Relaxed structures: YLuH2O2S2

In YLuH2O2S2, every Y atom was replaced by La or Bi. Each began in the structure of YLuH2O2S2, and the atoms and the lattice relaxed within its symmetry.

YLuH2O2S2 (Pm), relaxed in HSE06 (VASP):
{"group": "Pm", "cell": {"a": 5.404, "b": 3.884, "c": 6.297, "beta": 113.63}, "sites": [["H", "1a", 0.369, 0, 0.1115], ["H", "1b", 0.6347, 0.5, 0.8984], ["Lu", "1b", 0.1482, 0.5, 0.2834], ["O", "1a", 0.1815, 0, 0.0918], ["O", "1b", 0.8195, 0.5, 0.9111], ["S", "1a", 0.3032, 0, 0.6236], ["S", "1b", 0.6928, 0.5, 0.3661], ["Y", "1a", 0.8509, 0, 0.714]]}

LaLuH2O2S2 (Pm), relaxed in PBEsol (VASP):
{"group": "Pm", "cell": {"a": 5.481, "b": 3.949, "c": 6.461, "beta": 113.87}, "sites": [["H", "1a", 0.3822, 0, 0.1357], ["H", "1b", 0.6385, 0.5, 0.9227], ["La", "1a", 0.8502, 0, 0.7045], ["Lu", "1b", 0.1455, 0.5, 0.2744], ["O", "1a", 0.1884, 0, 0.098], ["O", "1b", 0.8173, 0.5, 0.9211], ["S", "1a", 0.2947, 0, 0.5988], ["S", "1b", 0.6832, 0.5, 0.3449]]}

LaLuH2O2S2 (Pm), relaxed in r2SCAN (VASP):
{"group": "Pm", "cell": {"a": 5.535, "b": 3.997, "c": 6.512, "beta": 113.66}, "sites": [["H", "1a", 0.3726, 0, 0.1281], ["H", "1b", 0.6479, 0.5, 0.9271], ["La", "1a", 0.8482, 0, 0.7044], ["Lu", "1b", 0.1473, 0.5, 0.2749], ["O", "1a", 0.1856, 0, 0.0985], ["O", "1b", 0.8212, 0.5, 0.9224], ["S", "1a", 0.2937, 0, 0.5993], ["S", "1b", 0.6835, 0.5, 0.3453]]}

LuBiH2O2S2 (Pm), relaxed in PBEsol (VASP):
{"group": "Pm", "cell": {"a": 5.474, "b": 3.841, "c": 6.482, "beta": 113.99}, "sites": [["Bi", "1a", 0.8314, 0, 0.6936], ["H", "1a", 0.3802, 0, 0.1131], ["H", "1b", 0.6253, 0.5, 0.9068], ["Lu", "1b", 0.1498, 0.5, 0.275], ["O", "1a", 0.1976, 0, 0.1071], ["O", "1b", 0.815, 0.5, 0.932], ["S", "1a", 0.3056, 0, 0.6122], ["S", "1b", 0.695, 0.5, 0.3602]]}

LuBiH2O2S2 (Pm), relaxed in r2SCAN (VASP):
{"group": "Pm", "cell": {"a": 5.537, "b": 3.878, "c": 6.531, "beta": 113.88}, "sites": [["Bi", "1a", 0.8203, 0, 0.6912], ["H", "1a", 0.3688, 0, 0.1002], ["H", "1b", 0.6355, 0.5, 0.9192], ["Lu", "1b", 0.1542, 0.5, 0.2742], ["O", "1a", 0.1973, 0, 0.1075], ["O", "1b", 0.8168, 0.5, 0.9334], ["S", "1a", 0.3089, 0, 0.612], ["S", "1b", 0.6983, 0.5, 0.3623]]}

LuBiH2O2S2 (Pm), held on the lattice of YLuH2O2S2, relaxed in HSE06 (VASP):
{"group": "Pm", "cell": {"a": 5.404, "b": 3.884, "c": 6.299, "beta": 113.63}, "sites": [["Bi", "1a", 0.8278, 0, 0.6942], ["H", "1a", 0.3686, 0, 0.0926], ["H", "1b", 0.6322, 0.5, 0.9166], ["Lu", "1b", 0.1562, 0.5, 0.2796], ["O", "1a", 0.1967, 0, 0.1063], ["O", "1b", 0.8164, 0.5, 0.929], ["S", "1a", 0.3077, 0, 0.6231], ["S", "1b", 0.6945, 0.5, 0.3585]]}

LuBiH2O2S2 (Pm), held on the lattice of YLuH2O2S2, relaxed in PBEsol (VASP):
{"group": "Pm", "cell": {"a": 5.358, "b": 3.826, "c": 6.238, "beta": 113.84}, "sites": [["Bi", "1a", 0.8363, 0, 0.6948], ["H", "1a", 0.3784, 0, 0.1022], ["H", "1b", 0.6226, 0.5, 0.9065], ["Lu", "1b", 0.1528, 0.5, 0.2819], ["O", "1a", 0.1973, 0, 0.1077], ["O", "1b", 0.8153, 0.5, 0.929], ["S", "1a", 0.3087, 0, 0.6282], ["S", "1b", 0.6885, 0.5, 0.3497]]}

LuBiH2O2S2 (Pm), held on the lattice of YLuH2O2S2, relaxed in r2SCAN (VASP):
{"group": "Pm", "cell": {"a": 5.406, "b": 3.878, "c": 6.27, "beta": 113.59}, "sites": [["Bi", "1a", 0.832, 0, 0.6941], ["H", "1a", 0.3667, 0, 0.0929], ["H", "1b", 0.6338, 0.5, 0.9148], ["Lu", "1b", 0.1552, 0.5, 0.2816], ["O", "1a", 0.1949, 0, 0.108], ["O", "1b", 0.8191, 0.5, 0.9285], ["S", "1a", 0.3081, 0, 0.6281], ["S", "1b", 0.6902, 0.5, 0.352]]}
